Relaxed crystal structures

FeN (F-43m), relaxed in PBE:
{"group": "F-43m", "cell": {"a": 4.223}, "sites": [["Fe", "4a", 0, 0, 0], ["N", "4c", 0.25, 0.25, 0.25]]}

Fe3Co (P4/mmm), relaxed in PBE:
{"group": "P4/mmm", "cell": {"a": 4.032, "c": 2.839}, "sites": [["Co", "1a", 0, 0, 0], ["Fe", "1c", 0.5, 0.5, 0], ["Fe", "2e", 0, 0.5, 0.5]]}
